Relaxed structures: SrPdAuSi2

In SrPdAuSi2, one Si atom in 10 was replaced by Ga, Ge or In. All runs used one cell of 25 atoms, in which the atoms and the lattice relaxed.

SrPdAuSi2 (I-4m2), relaxed in PBEsol (our DFT code):
{"group": "I-4m2", "cell": {"a": 4.335, "c": 9.937}, "sites": [["Au", "2c", 0, 0.5, 0.25], ["Pd", "2d", 0, 0.5, 0.75], ["Si", "4e", 0, 0, 0.3784], ["Sr", "2a", 0, 0, 0]]}

SrPdAuSi2 (I-4m2), relaxed in vdW-DF2 (VASP):
{"group": "I-4m2", "cell": {"a": 4.593, "c": 10.088}, "sites": [["Au", "2c", 0, 0.5, 0.25], ["Pd", "2d", 0, 0.5, 0.75], ["Si", "4e", 0, 0, 0.3792], ["Sr", "2a", 0, 0, 0]]}

SrPdAuSi2 (I-4m2), relaxed in r2SCAN+SOC (our DFT code):
{"group": "I-4m2", "cell": {"a": 4.368, "c": 9.979}, "sites": [["Au", "2c", 0, 0.5, 0.25], ["Pd", "2d", 0, 0.5, 0.75], ["Si", "4e", 0, 0, 0.3783], ["Sr", "2a", 0, 0, 0]]}

SrPdAuSi2 (I-4m2), relaxed in HSE06 (our DFT code):
{"group": "I-4m2", "cell": {"a": 4.385, "c": 9.93}, "sites": [["Au", "2c", 0, 0.5, 0.25], ["Pd", "2d", 0, 0.5, 0.75], ["Si", "4e", 0, 0, 0.3786], ["Sr", "2a", 0, 0, 0]]}

Ga substituting for Si in SrPdAuSi2 (I-4m2), 1 in 10, relaxed in r2SCAN (our DFT code):
25
Lattice="2.1956 -6.5905 -4.9986 -2.1956 6.5905 -4.9986 6.5929 2.1989 -4.9986" pbc="T T T"
Au 6.601 0.123 -12.537
Pd 4.412 2.223 -12.476
Sr 4.396 -0.022 -10.014
Sr 4.396 4.395 -9.949
Si 2.2 -2.209 -8.757
Si 2.195 2.211 -8.757
Si 6.584 2.195 -8.753
Si 2.208 6.595 -8.753
Si 6.592 -2.195 -8.743
Pd 2.029 4.4 -7.559
Au 4.407 -2.2 -7.487
Pd 2.197 0.001 -7.489
Pd 6.576 -0.023 -7.478
Au 4.387 2.077 -7.538
Au -0.013 2.202 -7.487
Ga 4.396 4.395 -6.328
Si 4.441 -4.389 -6.19
Si -0.002 0.031 -6.185
Si 4.397 -0.03 -6.185
Si -0.046 4.39 -6.19
Sr 2.195 -6.567 -5.015
Sr 2.172 -2.196 -5.015
Sr 2.222 2.197 -5.015
Pd 0.17 2.191 -2.56
Au 2.197 0.001 -2.489

Ga substituting for Si in SrPdAuSi2 (I-4m2), 1 in 10, relaxed in PBEsol (our DFT code):
25
Lattice="2.1755 -6.5284 -4.9775 -2.1755 6.5284 -4.9775 6.5324 2.1781 -4.9775" pbc="T T T"
Au 6.541 0.117 -12.484
Pd 4.373 2.203 -12.426
Sr 4.355 -0.021 -9.971
Sr 4.356 4.354 -9.907
Si 2.182 -2.188 -8.718
Si 6.531 -2.175 -8.715
Si 2.172 2.189 -8.718
Si 6.524 2.171 -8.713
Si 2.187 6.536 -8.713
Au 4.369 -2.181 -7.455
Pd 2.177 0.001 -7.458
Au 4.346 2.062 -7.507
Au -0.014 2.182 -7.455
Pd 2.02 4.36 -7.524
Pd 6.513 -0.024 -7.448
Ga 4.356 4.354 -6.294
Si 4.401 -4.349 -6.167
Si 0 0.031 -6.161
Si 4.354 -0.03 -6.161
Si -0.046 4.35 -6.167
Sr 2.175 -6.507 -4.994
Sr 2.154 -2.175 -4.993
Sr 2.201 2.176 -4.993
Au 2.177 0.001 -2.478
Pd 0.159 2.169 -2.546

Ga substituting for Si in SrPdAuSi2 (I-4m2), 1 in 10, relaxed in vdW-DF2 (VASP):
25
Lattice="2.3201 -6.9489 -5.0296 -2.3201 6.9489 -5.0296 6.9543 2.3143 -5.0296" pbc="T T T"
Au 6.955 0.168 -12.632
Pd 4.662 2.337 -12.543
Sr 4.638 -0.044 -10.085
Sr 4.635 4.631 -9.988
Si 2.317 -2.34 -8.804
Si 6.955 -2.318 -8.783
Si 2.319 2.338 -8.804
Si 6.947 2.318 -8.802
Si 2.324 6.944 -8.802
Au 4.636 2.145 -7.603
Pd 2.071 4.634 -7.628
Au 4.653 -2.319 -7.53
Pd 2.318 -0.001 -7.536
Pd 6.929 -0.024 -7.513
Au -0.017 2.318 -7.53
Ga 4.635 4.631 -6.405
Si 4.727 -4.626 -6.212
Si 4.64 -0.055 -6.206
Si -0.003 0.054 -6.206
Si -0.091 4.625 -6.212
Sr 2.319 -6.906 -5.055
Sr 2.275 -2.319 -5.059
Sr 2.362 2.317 -5.059
Pd 0.245 2.314 -2.598
Au 2.318 -0.001 -2.499

Ga substituting for Si in SrPdAuSi2 (I-4m2), 1 in 10, relaxed in HSE06 (our DFT code):
25
Lattice="2.2047 -6.6117 -4.9715 -2.2047 6.6117 -4.9715 6.6164 2.2047 -4.9715" pbc="T T T"
Au 6.628 0.149 -12.471
Pd 4.435 2.237 -12.408
Sr 4.409 -0.026 -9.962
Sr 4.411 4.408 -9.886
Si 2.21 -2.223 -8.701
Si 6.616 -2.203 -8.706
Si 2.201 2.224 -8.701
Si 6.604 2.199 -8.695
Si 2.218 6.618 -8.695
Au 4.399 2.056 -7.499
Pd 1.999 4.416 -7.523
Au 4.43 -2.213 -7.449
Pd 2.205 0 -7.447
Pd 6.592 -0.032 -7.436
Au -0.02 2.213 -7.449
Ga 4.411 4.408 -6.329
Si 4.479 -4.4 -6.149
Si -0.009 0.045 -6.144
Si 4.42 -0.044 -6.144
Si -0.069 4.401 -6.149
Sr 2.206 -6.585 -4.991
Sr 2.179 -2.2 -4.993
Sr 2.232 2.2 -4.993
Pd 0.207 2.196 -2.552
Au 2.205 0 -2.472

Ge substituting for Si in SrPdAuSi2 (I-4m2), 1 in 10, relaxed in r2SCAN (our DFT code):
25
Lattice="2.1949 -6.5853 -4.9976 -2.1949 6.5853 -4.9976 6.5869 2.1959 -4.9976" pbc="T T T"
Au 6.591 0.117 -12.542
Pd 4.406 2.204 -12.476
Sr 4.4 -0.02 -10.012
Sr 4.392 4.391 -9.956
Si 2.196 -2.205 -8.774
Si 2.195 2.206 -8.774
Si 2.198 6.578 -8.77
Si 6.586 -2.195 -8.732
Au 4.391 -2.201 -7.484
Pd 2.196 0 -7.491
Pd 6.572 -0.008 -7.479
Au 4.387 2.08 -7.544
Au 0.001 2.202 -7.484
Pd 2.058 4.394 -7.536
Si 4.43 -4.393 -6.201
Si 0.006 0.031 -6.193
Si 4.385 -0.03 -6.193
Si -0.039 4.393 -6.201
Ge 4.392 4.391 -6.228
Sr 2.172 -2.202 -5.013
Sr 2.219 2.203 -5.013
Sr 6.578 2.217 -5.015
Si -0.002 0.008 -3.773
Au 2.196 0 -2.495
Pd 0.138 2.191 -2.538

Ge substituting for Si in SrPdAuSi2 (I-4m2), 1 in 10, relaxed in PBEsol (our DFT code):
25
Lattice="2.1743 -6.5214 -4.9774 -2.1743 6.5214 -4.9774 6.5248 2.1745 -4.9774" pbc="T T T"
Au 6.529 0.099 -12.486
Pd 4.364 2.18 -12.429
Sr 4.356 -0.017 -9.969
Sr 4.35 4.348 -9.923
Si 2.176 -2.182 -8.737
Si 6.524 -2.173 -8.695
Si 2.174 2.183 -8.737
Si 2.176 6.518 -8.734
Au 4.347 -2.181 -7.455
Pd 2.175 0 -7.462
Pd 6.511 -0.005 -7.452
Au 4.345 2.076 -7.509
Au 0.003 2.181 -7.455
Pd 2.061 4.353 -7.502
Si 4.385 -4.351 -6.178
Si 0.005 0.027 -6.172
Si 4.344 -0.027 -6.172
Ge 4.35 4.348 -6.205
Si -0.035 4.351 -6.178
Sr 2.156 -2.178 -4.989
Sr 2.194 2.179 -4.989
Si -0.001 0.004 -3.757
Au 2.175 0 -2.485
Pd 0.115 2.169 -2.524
Sr -0.006 0.017 -0.014

Ge substituting for Si in SrPdAuSi2 (I-4m2), 1 in 10, relaxed in vdW-DF2 (VASP):
25
Lattice="2.3117 -6.9364 -5.0458 -2.3117 6.9364 -5.0458 6.9356 2.3123 -5.0458" pbc="T T T"
Au 6.937 0.191 -12.7
Pd 4.643 2.319 -12.576
Sr 4.642 -0.048 -10.125
Sr 4.624 4.624 -10.023
Si 2.305 -2.335 -8.858
Si 2.318 2.335 -8.858
Si 2.318 6.913 -8.85
Si 6.935 -2.312 -8.794
Au 4.623 2.122 -7.654
Pd 2.312 0 -7.554
Pd 2.08 4.622 -7.639
Au 4.618 -2.309 -7.547
Pd 6.916 -0.006 -7.531
Au 0.005 2.31 -7.547
Ge 4.624 4.624 -6.294
Si 4.699 -4.626 -6.248
Si 4.61 -0.052 -6.233
Si 0.014 0.052 -6.233
Si -0.075 4.626 -6.248
Sr 2.259 -2.327 -5.073
Sr 2.364 2.328 -5.073
Sr 6.917 2.36 -5.08
Si -0.006 0.024 -3.804
Pd 0.232 2.314 -2.593
Au 2.312 0 -2.512

Ge substituting for Si in SrPdAuSi2 (I-4m2), 1 in 10, relaxed in HSE06 (our DFT code):
25
Lattice="2.2004 -6.5991 -4.9732 -2.2004 6.5991 -4.9732 6.6023 2.2001 -4.9732" pbc="T T T"
Au 6.607 0.113 -12.476
Pd 4.419 2.213 -12.416
Sr 4.409 -0.018 -9.962
Sr 4.402 4.4 -9.906
Si 2.202 -2.21 -8.73
Si 6.602 -2.199 -8.693
Si 2.199 2.211 -8.73
Si 2.203 6.595 -8.727
Pd 2.201 0 -7.456
Au 4.396 2.088 -7.502
Pd 2.055 4.405 -7.499
Au 4.404 -2.207 -7.45
Pd 6.585 -0.013 -7.443
Au -0.002 2.208 -7.45
Si 4.444 -4.402 -6.17
Si 0.006 0.031 -6.162
Si 4.396 -0.031 -6.162
Si -0.043 4.402 -6.17
Ge 4.402 4.4 -6.204
Sr 2.179 -2.206 -4.989
Sr 2.222 2.206 -4.989
Sr 6.594 2.218 -4.989
Si -0.002 0.005 -3.753
Au 2.201 0 -2.484
Pd 0.146 2.194 -2.526

In substituting for Si in SrPdAuSi2 (I-4m2), 1 in 10, relaxed in r2SCAN (our DFT code):
25
Lattice="2.2143 -6.6575 -5.0114 -2.2143 6.6575 -5.0114 6.6417 2.2188 -5.0114" pbc="T T T"
Au 6.661 0.314 -12.629
Pd 4.463 2.26 -12.484
Sr 4.42 -0.053 -10.067
Sr 4.428 4.438 -9.948
Si 2.217 -2.252 -8.748
Si 6.642 -2.22 -8.714
Si 6.619 2.225 -8.738
Si 2.211 2.252 -8.748
Si 2.236 6.651 -8.738
Au 4.409 1.905 -7.618
Pd 1.871 4.451 -7.632
Au 4.453 -2.239 -7.49
Pd 2.214 0 -7.489
Pd 6.607 -0.042 -7.473
Au -0.025 2.238 -7.49
In 4.428 4.438 -6.476
Si 4.536 -4.433 -6.179
Si 4.435 -0.091 -6.163
Si -0.008 0.091 -6.163
Si -0.108 4.433 -6.179
Sr 2.222 -6.605 -5.055
Sr 2.168 -2.209 -5.047
Sr 2.26 2.209 -5.047
Pd 0.342 2.207 -2.621
Au 2.214 0 -2.486

In substituting for Si in SrPdAuSi2 (I-4m2), 1 in 10, relaxed in PBEsol (our DFT code):
25
Lattice="2.1977 -6.5931 -4.9858 -2.1977 6.5931 -4.9858 6.5854 2.1952 -4.9858" pbc="T T T"
Au 6.605 0.308 -12.567
Pd 4.43 2.241 -12.425
Sr 4.385 -0.056 -10.016
Sr 4.389 4.393 -9.89
Si 2.204 -2.231 -8.698
Si 6.587 -2.2 -8.691
Si 2.186 2.229 -8.698
Si 6.566 2.196 -8.689
Si 2.212 6.591 -8.689
Au 4.371 1.886 -7.581
Pd 1.855 4.41 -7.59
Au 4.425 -2.224 -7.452
Pd 2.195 -0.001 -7.453
Au -0.034 2.222 -7.452
Pd 6.546 -0.048 -7.439
In 4.389 4.393 -6.438
Si 4.505 -4.395 -6.146
Si 4.391 -0.096 -6.131
Si -0.001 0.095 -6.131
Si -0.115 4.394 -6.146
Sr 2.204 -6.539 -5.03
Sr 2.148 -2.189 -5.023
Sr 2.242 2.188 -5.023
Pd 0.338 2.182 -2.604
Au 2.195 -0.001 -2.471

In substituting for Si in SrPdAuSi2 (I-4m2), 1 in 10, relaxed in vdW-DF2 (VASP):
25
Lattice="2.3334 -7.0077 -5.053 -2.3334 7.0077 -5.053 6.9879 2.3318 -5.053" pbc="T T T"
Au 7.002 0.315 -12.751
Pd 4.696 2.349 -12.574
Sr 4.643 -0.074 -10.152
Sr 4.657 4.669 -10.042
Si 2.323 -2.386 -8.838
Si 6.966 2.349 -8.826
Si 2.337 2.384 -8.838
Si 2.348 6.988 -8.826
Si 6.99 -2.339 -8.721
Au 4.645 2.015 -7.698
Pd 1.972 4.685 -7.704
Au 4.653 -2.345 -7.552
Pd 2.33 -0.001 -7.553
Au 0.007 2.343 -7.552
Pd 6.951 -0.02 -7.521
In 4.657 4.669 -6.493
Si 4.791 -4.664 -6.229
Si 4.665 -0.099 -6.21
Si -0.006 0.096 -6.21
Si -0.132 4.662 -6.229
Sr 2.35 -6.937 -5.099
Sr 2.269 -2.32 -5.09
Sr 2.391 2.317 -5.09
Pd 0.354 2.321 -2.651
Au 2.33 -0.001 -2.508

In substituting for Si in SrPdAuSi2 (I-4m2), 1 in 10, relaxed in r2SCAN+SOC (our DFT code):
25
Lattice="2.2104 -6.648 -5.0109 -2.2104 6.648 -5.0109 6.6302 2.2157 -5.0109" pbc="T T T"
Au 6.647 0.319 -12.628
Pd 4.453 2.256 -12.483
Sr 4.415 -0.055 -10.065
Sr 4.42 4.432 -9.946
Si 2.211 -2.251 -8.741
Si 6.63 -2.216 -8.712
Si 6.608 2.224 -8.735
Si 2.21 2.251 -8.741
Si 2.232 6.64 -8.735
Au 4.403 1.897 -7.617
Pd 1.863 4.446 -7.632
Au 4.448 -2.241 -7.489
Pd 2.21 0 -7.488
Pd 6.597 -0.041 -7.472
Au -0.027 2.241 -7.489
In 4.42 4.432 -6.481
Si 4.529 -4.429 -6.177
Si 4.427 -0.095 -6.168
Si -0.007 0.095 -6.168
Si -0.109 4.429 -6.177
Sr 2.216 -6.593 -5.054
Sr 2.162 -2.206 -5.049
Sr 2.258 2.206 -5.049
Pd 0.346 2.202 -2.621
Au 2.21 0 -2.484

In substituting for Si in SrPdAuSi2 (I-4m2), 1 in 10, relaxed in HSE06 (our DFT code):
25
Lattice="2.2247 -6.6795 -4.9781 -2.2247 6.6795 -4.9781 6.6667 2.224 -4.9781" pbc="T T T"
Au 6.691 0.325 -12.544
Pd 4.483 2.263 -12.405
Sr 4.436 -0.06 -10.001
Sr 4.443 4.451 -9.886
Si 2.226 -2.273 -8.679
Si 6.668 -2.229 -8.663
Si 6.639 2.23 -8.67
Si 2.219 2.272 -8.679
Si 2.247 6.672 -8.67
Au 4.42 1.898 -7.566
Pd 1.856 4.472 -7.581
Au 4.473 -2.252 -7.447
Pd 2.222 -0.001 -7.44
Pd 6.629 -0.04 -7.426
Au -0.028 2.251 -7.447
In 4.443 4.451 -6.456
Si 4.574 -4.443 -6.132
Si 4.467 -0.105 -6.119
Si -0.022 0.103 -6.119
Si -0.129 4.441 -6.132
Sr 2.234 -6.621 -5.023
Sr 2.176 -2.212 -5.019
Sr 2.269 2.211 -5.019
Pd 0.364 2.206 -2.603
Au 2.222 -0.001 -2.465
